Relaxed surfaces of Hf4N5 (R-3m)

Miller indices refer to the conventional cell with roughly a = 3.3 Å, c = 32.5 Å. A slab's termination, or an adsorbate's site, needn't be the most stable one. Unless it was free, the lattice is the bulk crystal's, which may come from another functional.

A (0001) slab (Hf4N5), relaxed in r2SCAN:
9
Lattice="3.3437 0 0 -1.6719 2.8958 0 0 0 24.3803" pbc="T T F"
N 0 0 7.42
Hf 0 1.931 8.084
N 1.672 0.965 9.747
Hf 0 0 10.885
N 0 1.931 12.19
Hf 1.672 0.965 13.495
N 0 0 14.634
Hf 0 1.931 16.296
N 1.672 0.965 16.961
